Relaxed point defects in Th2YSeCuO5 (P4/nmm)

Each is one defect in a periodic cell, named by the atoms that it adds and removes. Nearby atoms may have rearranged, and its site needn't be the most stable one. Unless it was free, the lattice is the bulk crystal's, which may come from another functional.

Cu in place of one O atom (Cu11O49Se10Th20Y10, charge +3), loosely relaxed in r2SCAN:
100
Lattice="7.8714 -3.9357 0 3.9357 7.8714 0 3.9357 0 19.8541" pbc="T T T"
O 2.952 0.984 0.024
Th 0.982 0.985 1.329
Th 4.923 0.981 1.33
Th 8.848 0.991 1.3
Th 4.919 4.92 1.287
Th 8.862 4.912 1.297
O 10.818 0.997 2.746
O 4.919 2.972 2.745
O 6.893 4.906 2.747
O 4.92 6.867 2.745
O 6.904 -2.944 2.76
O 4.923 -1.013 2.76
O 8.85 -0.958 2.759
O 6.87 0.976 2.759
O 8.856 2.953 2.756
O 2.952 0.983 2.954
Th 6.887 -0.982 4.1
Th 6.897 2.911 4.109
Th 2.964 3.039 4.052
Th 10.813 2.987 4.108
Th 6.874 6.8 4.054
O 7.043 0.926 5.54
O 10.887 1.016 5.498
O 8.855 2.951 5.544
O 6.824 4.884 5.498
O 10.667 4.976 5.537
O 8.992 -1.157 5.581
O 4.783 -0.816 5.583
O 4.849 2.779 5.573
O 4.989 7.056 5.575
Y 8.963 0.986 6.643
Y 4.92 4.918 6.629
Y 8.748 4.916 6.644
Y 8.493 -2.943 6.773
Y 5.281 0.972 6.774
Se 6.891 -0.984 8.33
Se 10.868 -0.746 8.315
Se 10.801 2.881 8.298
Se 6.905 3.018 8.303
Se 6.841 6.636 8.323
Cu 2.95 0.977 8.523
Cu 7.05 1.016 9.722
Cu 10.662 4.88 9.718
Cu 4.759 -0.966 9.899
Cu 9.019 -1.006 9.902
Cu 4.875 2.929 9.915
Cu 8.858 2.949 9.939
Cu 12.825 2.969 9.905
Cu 10.829 1.098 10.094
Cu 6.882 4.778 10.105
Cu 2.953 1.018 10.877
Se 8.636 -2.943 11.383
Se 5.14 0.966 11.384
Se 8.815 0.975 11.444
Se 8.899 4.928 11.441
Se 4.918 4.921 11.487
Y 6.888 -0.983 13.145
Y 6.903 2.954 13.133
Y 10.81 2.951 13.132
Y 10.829 -0.942 13.167
Y 6.884 6.853 13.161
O 10.825 -2.95 14.188
O 4.919 -0.983 14.204
O 8.857 -0.981 14.206
O 6.888 0.985 14.224
O 10.82 1.002 14.227
O 4.923 2.95 14.208
O 8.856 2.952 14.211
O 12.79 2.955 14.204
O 6.892 4.906 14.22
O 10.823 4.92 14.215
Th 4.918 0.985 15.611
Th 8.849 0.988 15.622
Th 12.796 0.985 15.62
Th 8.861 4.919 15.617
Th 12.792 4.92 15.607
O 10.823 -2.95 17.003
O 8.855 -0.982 17.007
O 6.885 0.986 17.032
O 10.825 0.983 17.014
O 4.919 2.953 17.008
O 8.854 2.952 17.009
O 12.793 2.952 17.001
O 6.89 4.917 17.012
O 10.826 4.923 17.011
O 8.859 6.888 17.003
Th 6.889 -0.982 18.39
Th 10.822 -0.986 18.386
Th 6.885 2.95 18.393
Th 10.822 2.954 18.382
Th 14.765 2.954 18.378
O 10.835 -2.953 19.819
O 8.857 -0.981 19.814
O 12.788 -0.986 19.814
O 10.812 0.985 19.82
O 8.854 2.943 19.807
O 12.792 2.951 19.799
O 6.885 4.92 19.804
O 10.825 4.921 19.805
O 8.857 6.896 19.806

Cu in place of one O atom (Cu11O49Se10Th20Y10, charge -1, atomic moments summing to 1.3 μB), loosely relaxed in r2SCAN:
100
Lattice="7.8714 -3.9357 0 3.9357 7.8714 0 3.9357 0 19.8541" pbc="T T T"
Th 0.985 0.981 1.405
Th 4.918 0.985 1.405
Th 8.854 0.983 1.396
Th 4.919 4.92 1.401
Th 8.857 4.92 1.395
O 6.887 -2.956 2.771
O 4.915 -0.991 2.786
O 8.86 -0.979 2.788
O 2.952 0.984 2.754
O 6.888 0.988 2.772
O 10.821 0.984 2.784
O 4.916 2.959 2.789
O 8.855 2.952 2.787
O 6.89 4.92 2.785
O 4.924 6.88 2.788
Th 2.954 -0.981 4.206
Th 6.887 -0.984 4.203
Th 2.95 2.948 4.21
Th 10.829 2.94 4.205
Th 6.882 2.963 4.207
O 4.982 -1.005 5.637
O 8.795 -0.963 5.64
O 6.997 1 5.552
O 10.817 0.964 5.595
O 4.993 2.997 5.641
O 8.856 2.953 5.609
O 6.894 4.941 5.595
O 10.715 4.903 5.552
O 4.846 6.845 5.638
Cu 2.953 0.974 6.124
Y 8.916 0.97 6.715
Y 4.92 4.923 6.725
Y 8.795 4.937 6.715
Y 8.46 -2.969 6.883
Y 5.316 1.006 6.884
Se 10.835 -1.059 8.286
Se 6.875 6.984 8.275
Se 10.776 2.885 8.421
Se 6.939 3.022 8.421
Se 6.882 -0.986 8.5
Cu 4.803 -0.975 9.909
Cu 8.961 -0.992 9.906
Cu 2.953 0.988 9.936
Cu 12.831 2.928 9.876
Cu 4.888 2.975 9.869
Cu 10.83 0.854 9.958
Cu 6.87 1.078 9.965
Cu 8.856 2.951 10.016
Cu 10.843 4.823 9.968
Cu 6.877 5.059 9.966
Se 8.863 -2.957 11.475
Se 4.917 0.994 11.475
Se 8.831 0.978 11.505
Se 4.909 4.914 11.515
Se 8.886 4.919 11.506
Y 6.887 -0.987 13.1
Y 10.829 -0.985 13.094
Y 10.823 2.946 13.101
Y 6.887 2.954 13.101
Y 6.883 6.886 13.088
O 10.824 -2.953 14.217
O 4.923 -0.985 14.217
O 8.852 -0.987 14.218
O 6.885 0.983 14.22
O 10.821 0.977 14.221
O 4.92 2.948 14.227
O 8.856 2.95 14.228
O 12.792 2.952 14.224
O 6.889 4.923 14.217
O 10.827 4.916 14.222
Th 4.918 0.981 15.612
Th 8.854 0.98 15.613
Th 12.791 0.983 15.613
Th 8.857 4.92 15.612
Th 12.793 4.92 15.612
O 10.823 -2.953 17.019
O 8.856 -0.985 17.021
O 6.887 0.983 17.019
O 10.823 0.984 17.018
O 4.92 2.951 17.023
O 8.855 2.95 17.023
O 12.792 2.951 17.021
O 6.888 4.919 17.019
O 10.823 4.918 17.021
O 8.855 6.886 17.021
Th 6.888 -0.983 18.434
Th 10.823 -0.983 18.434
Th 6.888 2.95 18.434
Th 10.823 2.948 18.434
Th 14.76 2.951 18.434
O 10.821 -2.952 19.824
O 8.856 -0.985 19.831
O 12.79 -0.985 19.832
O 6.888 0.983 19.823
O 10.825 0.983 19.826
O 8.855 2.953 19.833
O 12.792 2.951 19.83
O 6.888 4.919 19.829
O 10.822 4.918 19.83
O 8.856 6.885 19.831

Cu in place of one O atom (Cu11O49Se10Th20Y10, charge +2, atomic moments summing to 0.5 μB), loosely relaxed in r2SCAN:
100
Lattice="7.8714 -3.9357 0 3.9357 7.8714 0 3.9357 0 19.8541" pbc="T T T"
O 2.952 0.984 -0.001
Th 0.98 0.983 1.338
Th 4.924 0.984 1.338
Th 8.852 0.985 1.32
Th 4.92 4.919 1.32
Th 8.858 4.919 1.32
O 8.856 2.951 2.75
O 6.896 -2.95 2.751
O 4.921 -0.995 2.756
O 8.854 -0.974 2.755
O 6.879 0.981 2.752
O 10.818 0.978 2.756
O 4.92 2.961 2.751
O 6.892 4.925 2.756
O 4.919 6.877 2.751
O 2.952 0.983 2.876
Th 2.947 -1.035 4.105
Th 6.887 -0.985 4.108
Th 6.898 2.94 4.116
Th 2.957 3.001 4.105
Th 10.813 2.962 4.116
O 6.989 0.957 5.521
O 10.854 1.002 5.517
O 8.855 2.951 5.544
O 6.857 4.899 5.516
O 10.722 4.945 5.52
O 8.921 -1.072 5.559
O 4.853 -0.897 5.56
O 4.89 2.862 5.56
O 4.95 6.975 5.56
Y 8.914 0.991 6.64
Y 4.92 4.919 6.619
Y 8.796 4.911 6.64
Y 8.605 -2.946 6.697
Y 5.17 0.976 6.699
Se 6.89 -0.986 8.301
Se 10.858 -0.733 8.342
Se 10.821 2.9 8.302
Se 6.889 2.998 8.304
Se 6.853 6.619 8.35
Cu 2.948 0.975 8.499
Cu 7.045 0.999 9.716
Cu 10.667 4.898 9.717
Cu 4.805 -0.971 9.894
Cu 8.979 -0.999 9.896
Cu 4.889 2.94 9.925
Cu 8.856 2.952 9.903
Cu 12.812 2.959 9.921
Cu 10.824 1.111 10.093
Cu 6.882 4.776 10.1
Cu 2.953 1.016 10.851
Se 8.638 -2.938 11.4
Se 5.139 0.966 11.401
Se 8.812 0.987 11.454
Se 4.916 4.92 11.503
Se 8.898 4.918 11.453
Y 6.888 -0.983 13.143
Y 6.903 2.953 13.13
Y 10.808 2.952 13.13
Y 10.827 -0.947 13.16
Y 6.885 6.857 13.155
O 10.824 -2.95 14.191
O 4.918 -0.984 14.209
O 8.857 -0.981 14.21
O 6.89 0.985 14.226
O 10.819 0.999 14.227
O 4.922 2.951 14.211
O 8.855 2.952 14.218
O 12.791 2.955 14.208
O 6.893 4.909 14.223
O 10.821 4.919 14.22
Th 4.918 0.986 15.61
Th 8.85 0.987 15.623
Th 12.793 0.985 15.62
Th 8.861 4.918 15.62
Th 12.792 4.919 15.608
O 10.823 -2.951 17.003
O 8.854 -0.983 17.008
O 6.885 0.985 17.027
O 10.825 0.984 17.013
O 4.92 2.953 17.008
O 8.855 2.951 17.012
O 12.793 2.952 17.004
O 6.889 4.919 17.013
O 10.826 4.92 17.013
O 8.857 6.888 17.006
Th 6.888 -0.985 18.402
Th 10.823 -0.984 18.398
Th 6.887 2.953 18.404
Th 10.823 2.952 18.399
Th 14.762 2.953 18.396
O 10.829 -2.952 19.812
O 8.856 -0.982 19.811
O 12.791 -0.987 19.811
O 10.818 0.984 19.815
O 8.855 2.947 19.81
O 12.792 2.952 19.803
O 6.887 4.921 19.81
O 10.823 4.919 19.811
O 8.857 6.892 19.808

Cu in place of one O atom (Cu11O49Se10Th20Y10, charge -2, atomic moments summing to 2 μB), relaxed in r2SCAN:
100
Lattice="7.8714 -3.9357 0 3.9357 7.8714 0 3.9357 0 19.8541" pbc="T T T"
O 2.952 0.97 0.016
Th 0.99 0.976 1.381
Th 4.93 0.979 1.377
Th 8.856 0.979 1.359
Th 4.927 4.92 1.368
Th 8.862 4.916 1.364
O 6.905 -2.952 2.749
O 8.87 -0.978 2.747
O 6.889 0.987 2.727
O 4.937 2.963 2.736
O 8.871 2.953 2.744
O 4.929 -0.992 2.756
O 10.833 0.983 2.752
O 6.904 4.933 2.774
O 4.941 6.885 2.765
O 2.968 0.986 2.872
Th 2.974 3.01 4.137
Th 2.976 -1.013 4.204
Th 6.893 -0.991 4.174
Th 6.934 2.95 4.164
Th 10.836 2.985 4.194
O 7.03 0.946 5.43
O 8.949 -1.056 5.524
O 4.91 -0.909 5.537
O 10.859 1.018 5.492
O 4.92 2.916 5.494
O 8.887 2.973 5.512
O 6.898 4.919 5.536
O 10.752 4.947 5.525
O 4.962 6.978 5.568
Y 8.929 0.965 6.675
Y 5.181 1.071 6.747
Y 4.934 4.924 6.671
Y 8.698 -2.878 6.786
Y 8.815 4.919 6.761
Cu 3.107 -0.22 7.904
Se 7.137 2.602 8.124
Se 6.932 -1.024 8.296
Se 10.922 -0.649 8.291
Se 10.775 3.045 8.313
Se 6.537 5.655 8.841
Cu 5.016 -0.093 9.416
Cu 12.936 3.634 9.399
Cu 2.974 1.305 9.707
Cu 8.863 -1.084 9.823
Cu 10.821 5.009 9.916
Cu 10.83 1.156 9.973
Cu 8.998 2.967 10.035
Cu 4.698 3.123 10.104
Cu 6.781 1.8 10.352
Cu 6.883 4.261 10.687
Se 8.888 -3.007 11.543
Se 8.829 0.84 11.459
Se 4.797 0.915 11.558
Se 9.026 4.927 11.566
Se 12.573 1.019 11.712
Y 6.873 -1.037 13.101
Y 10.802 -1.004 13.107
Y 10.778 2.928 13.107
Y 6.843 6.847 13.101
Y 6.845 2.898 13.162
O 10.801 -3.002 14.261
O 4.89 -1.022 14.256
O 8.834 -1.023 14.259
O 6.862 0.913 14.263
O 10.771 0.953 14.306
O 4.874 2.903 14.3
O 8.83 2.911 14.275
O 12.763 2.93 14.281
O 6.861 4.898 14.257
O 10.812 4.896 14.285
Th 4.894 0.942 15.614
Th 8.833 0.948 15.619
Th 12.762 0.958 15.612
Th 8.835 4.893 15.607
Th 12.775 4.891 15.612
O 10.811 -2.977 17.047
O 8.843 -1.01 17.048
O 8.839 2.928 17.044
O 12.778 2.926 17.048
O 6.871 4.896 17.041
O 8.842 6.856 17.045
O 6.866 0.959 17.062
O 10.808 0.962 17.056
O 4.908 2.927 17.053
O 10.805 4.9 17.054
Th 6.881 -1.002 18.424
Th 10.82 -1.002 18.42
Th 6.878 2.934 18.421
Th 10.811 2.934 18.417
Th 14.75 2.933 18.418
O 10.828 -2.966 19.834
O 8.854 -0.994 19.829
O 12.789 -0.997 19.83
O 10.819 0.97 19.827
O 8.852 2.942 19.824
O 12.786 2.943 19.823
O 6.889 4.91 19.825
O 10.822 4.91 19.837
O 8.854 6.881 19.83

Cu in place of one Se atom (Cu11O50Se9Th20Y10, charge +1), loosely relaxed in r2SCAN:
100
Lattice="7.8714 -3.9357 0 3.9357 7.8714 0 3.9357 0 19.8541" pbc="T T T"
O 2.955 0.982 -0.002
O 6.89 0.982 -0.001
O 4.923 2.951 -0.001
O 2.954 4.92 0.001
O 4.923 6.886 -0.002
Th 0.986 0.984 1.404
Th 4.921 0.984 1.405
Th 8.858 0.982 1.405
Th 4.922 4.918 1.405
Th 8.86 4.917 1.402
O 6.889 -2.954 2.815
O 4.922 -0.986 2.819
O 8.856 -0.984 2.817
O 2.954 0.984 2.816
O 6.89 0.984 2.819
O 10.826 0.983 2.821
O 4.924 2.951 2.819
O 8.857 2.951 2.816
O 6.892 4.919 2.817
O 4.924 6.886 2.817
Th 2.955 -0.982 4.214
Th 6.889 -0.985 4.213
Th 2.953 2.952 4.212
Th 6.891 2.951 4.213
Th 10.826 2.95 4.212
O 4.922 -0.984 5.642
O 8.856 -0.984 5.629
O 2.955 0.986 5.626
O 6.887 0.98 5.631
O 10.826 0.984 5.641
O 8.862 2.949 5.63
O 4.919 2.954 5.63
O 6.893 4.923 5.631
O 10.826 4.917 5.626
O 4.924 6.887 5.629
Y 8.859 -2.952 6.724
Y 4.916 0.99 6.723
Y 8.853 0.98 6.723
Y 4.927 4.924 6.723
Y 8.865 4.914 6.722
Se 6.911 -1.017 8.439
Se 10.801 -1.011 8.438
Se 6.888 2.953 8.363
Se 10.85 2.978 8.436
Se 6.87 6.92 8.438
Cu 4.922 -0.985 9.932
Cu 6.851 1.019 9.924
Cu 10.823 0.985 9.924
Cu 8.827 2.912 9.922
Cu 4.95 2.986 9.925
Cu 6.929 4.889 9.926
Cu 8.856 -1.035 9.975
Cu 2.919 0.987 9.999
Cu 12.799 3.003 9.973
Cu 10.863 4.916 9.997
Cu 8.858 -2.952 11.425
Se 8.837 0.929 11.465
Se 4.883 1.01 11.473
Se 8.899 4.891 11.471
Se 4.941 4.974 11.463
Y 6.864 -0.963 13.126
Y 10.852 -0.961 13.127
Y 6.89 2.949 13.136
Y 10.799 2.924 13.126
Y 6.916 6.862 13.128
O 10.815 -2.951 14.184
O 4.923 -0.986 14.238
O 8.855 -1 14.182
O 6.882 0.985 14.235
O 10.826 0.982 14.241
O 8.852 2.942 14.232
O 4.928 2.958 14.232
O 12.795 2.964 14.181
O 6.897 4.912 14.234
O 10.835 4.914 14.185
Th 4.916 0.986 15.643
Th 8.854 0.977 15.642
Th 12.799 0.989 15.642
Th 8.861 4.913 15.644
Th 12.794 4.917 15.62
O 10.823 -2.953 17.021
O 8.856 -0.988 17.02
O 6.885 0.982 17.036
O 10.826 0.981 17.038
O 8.858 2.945 17.035
O 4.922 2.955 17.034
O 12.795 2.953 17.02
O 6.894 4.918 17.037
O 10.828 4.917 17.021
O 8.859 6.886 17.035
Th 6.89 -0.986 18.449
Th 10.825 -0.987 18.449
Th 10.826 2.949 18.448
Th 14.763 2.95 18.448
Th 6.89 2.952 18.453
O 10.826 -2.954 19.848
O 8.858 -0.986 19.85
O 12.793 2.95 19.847
O 10.826 4.918 19.85
O 12.793 -0.985 19.852

Cu in place of one Se atom (Cu11O50Se9Th20Y10, charge -1), loosely relaxed in r2SCAN:
100
Lattice="7.8714 -3.9357 0 3.9357 7.8714 0 3.9357 0 19.8541" pbc="T T T"
Th 0.988 0.982 1.397
Th 4.923 0.984 1.395
Th 8.86 0.982 1.399
Th 4.922 4.917 1.398
Th 8.857 4.919 1.393
O 6.89 -2.958 2.8
O 4.923 -0.985 2.787
O 8.861 -0.986 2.803
O 2.955 0.987 2.803
O 6.892 0.984 2.793
O 10.827 0.982 2.824
O 4.923 2.951 2.815
O 8.858 2.951 2.812
O 6.89 4.918 2.793
O 4.919 6.885 2.803
Th 2.953 -0.983 4.21
Th 6.893 -0.986 4.211
Th 10.824 2.949 4.236
Th 2.957 2.95 4.235
Th 6.89 2.951 4.226
O 4.923 -0.985 5.572
O 8.86 -0.983 5.612
O 2.949 0.98 5.608
O 6.892 0.984 5.587
O 8.87 2.947 5.633
O 4.912 2.955 5.634
O 6.89 4.918 5.586
O 10.832 4.921 5.606
O 4.921 6.883 5.611
O 10.826 0.982 5.665
Y 4.921 0.961 6.741
Y 8.861 4.941 6.741
Y 8.859 -2.954 6.758
Y 8.843 0.968 6.751
Y 4.938 4.934 6.751
Se 6.847 -0.926 8.307
Se 6.889 2.954 8.273
Se 6.931 6.826 8.306
Se 10.654 -1.158 8.556
Se 10.996 3.126 8.555
Cu 10.822 0.983 9.7
Cu 6.898 1.053 9.846
Cu 4.907 2.85 9.76
Cu 8.87 3.048 9.76
Cu 6.877 4.85 9.848
Cu 4.921 -0.986 9.902
Cu 8.515 -0.908 10.342
Cu 3.014 0.678 10.276
Cu 13.13 2.875 10.335
Cu 10.763 5.223 10.277
Cu 8.857 -2.953 11.425
Se 8.913 1.183 11.434
Se 4.863 4.721 11.431
Se 5.067 0.991 11.493
Se 8.711 4.908 11.493
Y 6.897 -0.982 13.068
Y 10.826 -0.986 13.068
Y 6.888 2.95 13.095
Y 10.828 2.95 13.069
Y 6.882 6.882 13.066
O 10.815 -2.952 14.19
O 4.921 -0.986 14.238
O 8.867 -0.989 14.195
O 6.903 0.997 14.239
O 10.824 0.982 14.216
O 4.906 2.942 14.238
O 12.786 2.949 14.196
O 8.873 2.959 14.238
O 6.878 4.903 14.241
O 10.84 4.916 14.19
Th 4.924 0.977 15.595
Th 8.856 0.984 15.598
Th 12.791 0.978 15.599
Th 8.861 4.924 15.594
Th 12.796 4.915 15.587
O 10.825 -2.957 17.016
O 8.86 -0.99 17.015
O 6.89 0.982 17.034
O 10.824 0.983 17.028
O 8.858 2.949 17.033
O 4.923 2.951 17.034
O 12.793 2.951 17.021
O 6.892 4.919 17.033
O 10.83 4.919 17.015
O 8.858 6.885 17.036
Th 6.892 -0.985 18.424
Th 10.826 -0.987 18.422
Th 14.763 2.948 18.426
Th 6.89 2.95 18.428
Th 10.825 2.952 18.425
O 10.827 -2.954 19.838
O 8.86 -0.985 19.834
O 12.792 -0.985 19.845
O 6.89 0.981 19.843
O 10.828 0.983 19.839
O 8.859 2.951 19.847
O 12.794 2.95 19.843
O 10.825 4.918 19.836
O 8.86 6.885 19.845
O 6.89 4.919 19.851

Cu in place of one Se atom (Cu11O50Se9Th20Y10, charge -3), relaxed in r2SCAN:
100
Lattice="7.8714 -3.9357 0 3.9357 7.8714 0 3.9357 0 19.8541" pbc="T T T"
O 6.889 -2.952 0.008
O 4.922 -0.985 0.005
O 8.858 -0.986 0.008
O 2.954 0.983 0.005
O 4.92 2.952 0.003
O 8.858 2.952 0.008
O 2.953 4.918 0
O 6.891 4.921 0.002
O 4.922 6.888 0.007
Th 0.986 0.983 1.411
Th 4.924 0.984 1.407
Th 8.859 0.983 1.407
Th 4.919 4.918 1.406
Th 8.857 4.919 1.41
O 6.891 -2.951 2.808
O 4.922 -0.984 2.791
O 8.862 -0.986 2.806
O 2.954 0.982 2.806
O 6.893 0.98 2.789
O 10.825 0.984 2.798
O 4.918 2.951 2.796
O 8.86 2.952 2.799
O 6.887 4.923 2.792
O 4.918 6.887 2.806
Th 2.953 -0.985 4.238
Th 6.89 -0.984 4.237
Th 2.959 2.951 4.245
Th 6.889 2.951 4.23
Th 10.823 2.952 4.246
O 4.922 -0.985 5.556
O 8.859 -0.98 5.601
O 2.96 0.98 5.609
O 6.886 0.99 5.57
O 10.826 0.984 5.572
O 8.848 2.947 5.583
O 4.931 2.956 5.584
O 6.894 4.912 5.572
O 10.82 4.922 5.609
O 4.921 6.884 5.603
Y 8.858 -2.951 6.771
Y 4.929 0.968 6.764
Y 8.855 0.988 6.761
Y 4.925 4.915 6.761
Y 8.851 4.934 6.766
Se 6.812 -0.868 8.285
Se 10.914 -0.908 8.321
Se 10.74 2.874 8.32
Se 6.892 2.95 8.316
Se 6.973 6.769 8.293
Cu 10.057 -2.917 9.514
Cu 11.6 4.873 9.515
Cu 4.977 2.796 9.853
Cu 8.81 3.105 9.856
Cu 4.928 -0.992 9.968
Cu 6.843 0.909 9.977
Cu 10.822 0.982 9.968
Cu 6.934 4.988 9.982
Cu 8.741 -0.947 10.461
Cu 12.909 2.914 10.482
Se 4.832 0.953 11.484
Se 8.834 1.221 11.477
Se 4.943 4.675 11.479
Se 8.95 4.943 11.489
Cu 8.859 -2.946 11.666
Y 6.957 -1.006 13.072
Y 10.739 -1.041 13.075
Y 6.89 2.95 13.102
Y 10.911 3.007 13.077
Y 6.823 6.909 13.072
O 6.907 0.99 14.25
O 10.825 0.983 14.222
O 6.872 4.911 14.248
O 10.832 -2.957 14.297
O 4.922 -0.984 14.254
O 8.858 -0.95 14.327
O 4.924 2.928 14.263
O 12.794 2.916 14.326
O 8.856 2.972 14.262
O 10.82 4.923 14.297
Th 4.932 0.97 15.592
Th 8.869 1.01 15.601
Th 12.781 0.955 15.6
Th 8.847 4.932 15.59
Th 12.793 4.919 15.613
O 10.826 0.983 17.049
O 10.825 -2.958 17.067
O 8.862 -0.983 17.075
O 6.897 0.985 17.055
O 4.921 2.941 17.065
O 12.789 2.949 17.076
O 8.859 2.961 17.064
O 6.883 4.917 17.052
O 10.825 4.923 17.065
O 8.857 6.886 17.062
Th 6.892 -0.983 18.43
Th 10.825 -0.989 18.432
Th 14.757 2.95 18.432
Th 6.89 2.951 18.432
Th 10.826 2.955 18.435
O 10.826 0.982 19.851

Cu in place of one Se atom (Cu11O50Se9Th20Y10, charge -2, atomic moments summing to 0.6 μB), loosely relaxed in r2SCAN:
100
Lattice="7.8714 -3.9357 0 3.9357 7.8714 0 3.9357 0 19.8541" pbc="T T T"
Th 0.987 0.983 1.393
Th 4.923 0.983 1.394
Th 8.857 0.982 1.395
Th 4.922 4.917 1.395
Th 8.858 4.918 1.393
O 6.891 -2.953 2.791
O 4.922 -0.986 2.79
O 8.86 -0.986 2.796
O 2.954 0.982 2.793
O 6.891 0.983 2.792
O 10.825 0.983 2.797
O 4.921 2.95 2.795
O 8.858 2.951 2.794
O 6.89 4.918 2.79
O 4.921 6.886 2.795
Th 2.951 -0.987 4.226
Th 6.894 -0.982 4.225
Th 2.955 2.946 4.228
Th 6.889 2.95 4.228
Th 10.825 2.955 4.229
O 4.923 -0.985 5.583
O 8.863 -0.985 5.601
O 2.948 0.976 5.593
O 6.894 0.984 5.59
O 10.826 0.983 5.6
O 4.917 2.949 5.597
O 8.863 2.953 5.596
O 6.886 4.917 5.59
O 10.833 4.925 5.592
O 4.918 6.886 5.601
Y 8.858 -2.954 6.776
Y 4.917 0.972 6.755
Y 8.873 0.983 6.758
Y 4.906 4.918 6.76
Y 8.864 4.93 6.755
Se 6.9 -0.974 8.333
Se 6.892 2.952 8.261
Se 6.888 6.875 8.334
Se 10.763 -1.069 8.401
Se 10.892 3.032 8.401
Cu 6.973 1.038 9.8
Cu 10.819 0.981 9.762
Cu 4.891 2.806 9.797
Cu 8.893 3.096 9.797
Cu 6.813 4.864 9.804
Cu 4.926 -0.986 9.869
Cu 8.562 -0.928 10.444
Cu 3.019 0.718 10.441
Cu 13.084 2.897 10.44
Cu 10.765 5.175 10.441
Se 8.926 1.218 11.438
Se 4.853 4.685 11.435
Cu 8.86 -2.951 11.53
Se 5.166 0.966 11.477
Se 8.62 4.935 11.48
Y 10.806 -1.007 13.028
Y 10.845 2.972 13.028
Y 6.908 -0.995 13.064
Y 6.889 2.951 13.083
Y 6.871 6.894 13.063
O 10.816 -2.953 14.207
O 4.921 -0.986 14.239
O 8.865 -0.991 14.21
O 6.91 0.993 14.245
O 10.826 0.982 14.216
O 4.917 2.933 14.236
O 8.862 2.966 14.236
O 12.786 2.955 14.211
O 6.869 4.907 14.246
O 10.835 4.916 14.207
Th 4.925 0.979 15.578
Th 8.87 0.991 15.575
Th 12.781 0.972 15.575
Th 8.854 4.919 15.578
Th 12.793 4.919 15.585
O 10.824 -2.956 17.021
O 8.86 -0.986 17.022
O 6.891 0.982 17.033
O 10.826 0.983 17.031
O 4.921 2.949 17.033
O 8.858 2.951 17.033
O 12.791 2.95 17.022
O 6.888 4.918 17.034
O 10.826 4.92 17.021
O 8.857 6.885 17.036
Th 6.891 -0.985 18.416
Th 10.826 -0.985 18.416
Th 6.89 2.949 18.418
Th 14.76 2.95 18.416
Th 10.824 2.951 18.417
O 10.825 -2.953 19.835
O 8.859 -0.985 19.836
O 12.793 -0.985 19.84
O 6.891 0.981 19.84
O 10.826 0.983 19.837
O 12.793 2.949 19.837
O 8.857 2.951 19.841
O 6.889 4.919 19.841
O 10.825 4.918 19.836
O 8.857 6.885 19.841

Cu in place of one Se atom (Cu11O50Se9Th20Y10, charge -4, atomic moments summing to 0.6 μB), loosely relaxed in r2SCAN:
100
Lattice="7.8714 -3.9357 0 3.9357 7.8714 0 3.9357 0 19.8541" pbc="T T T"
O 6.89 -2.953 0.009
O 4.923 -0.985 0.002
O 8.859 -0.986 0.006
O 2.954 0.984 0.003
O 4.919 2.951 0
O 8.859 2.951 0.007
O 2.954 4.919 0
O 6.89 4.92 0.001
O 4.92 6.888 0.008
Th 0.988 0.984 1.41
Th 4.922 0.98 1.406
Th 8.858 0.981 1.407
Th 4.921 4.919 1.406
Th 8.854 4.924 1.408
O 6.891 -2.952 2.804
O 4.923 -0.984 2.786
O 8.862 -0.987 2.804
O 2.953 0.981 2.803
O 6.893 0.979 2.784
O 10.826 0.984 2.795
O 4.916 2.949 2.788
O 8.863 2.954 2.79
O 6.885 4.924 2.787
O 4.916 6.889 2.803
Th 2.949 -0.981 4.245
Th 6.896 -0.987 4.245
Th 6.889 2.951 4.227
Th 2.953 2.946 4.251
Th 10.825 2.955 4.254
O 4.922 -0.985 5.536
O 8.861 -0.983 5.603
O 2.954 0.98 5.605
O 6.886 0.993 5.559
O 10.826 0.982 5.566
O 8.846 2.945 5.567
O 4.932 2.958 5.567
O 6.893 4.91 5.56
O 10.825 4.923 5.605
O 4.918 6.885 5.603
Y 8.858 -2.952 6.823
Y 4.928 0.969 6.768
Y 8.853 0.988 6.766
Y 4.925 4.915 6.767
Y 8.852 4.934 6.769
Se 6.803 -0.881 8.246
Se 6.982 6.786 8.246
Se 10.933 -0.931 8.29
Se 10.719 2.895 8.287
Se 6.892 2.952 8.303
Cu 10.078 -2.902 9.64
Cu 11.576 4.848 9.643
Cu 6.901 0.887 9.945
Cu 10.825 0.982 9.908
Cu 4.977 2.764 9.861
Cu 8.811 3.134 9.866
Cu 6.879 5.013 9.943
Cu 4.926 -0.986 9.953
Cu 8.734 -0.961 10.543
Cu 12.919 2.921 10.564
Se 4.987 0.939 11.514
Se 8.887 1.234 11.467
Se 4.893 4.66 11.464
Se 8.792 4.962 11.516
Cu 8.86 -2.949 11.725
Y 10.737 -1.062 13.048
Y 10.915 3.029 13.048
Y 6.957 -1.027 13.054
Y 6.89 2.95 13.088
Y 6.825 6.93 13.058
O 10.826 0.983 14.23
O 10.845 -2.953 14.308
O 4.923 -0.985 14.264
O 8.861 -0.953 14.328
O 6.917 0.988 14.259
O 4.933 2.925 14.262
O 12.79 2.919 14.328
O 8.848 2.977 14.261
O 6.863 4.912 14.258
O 10.807 4.92 14.307
Th 4.94 0.967 15.579
Th 8.875 1.009 15.579
Th 12.778 0.958 15.579
Th 8.839 4.934 15.578
Th 12.794 4.919 15.592
O 10.825 -2.957 17.069
O 8.863 -0.983 17.075
O 6.9 0.984 17.06
O 10.826 0.984 17.054
O 4.92 2.941 17.064
O 8.859 2.961 17.062
O 12.788 2.95 17.075
O 6.88 4.917 17.059
O 10.826 4.924 17.065
O 8.858 6.887 17.067
Th 6.894 -0.987 18.422
Th 10.824 -0.99 18.423
Th 6.889 2.951 18.422
Th 10.828 2.959 18.423
Th 14.756 2.952 18.419
O 10.826 0.984 19.849
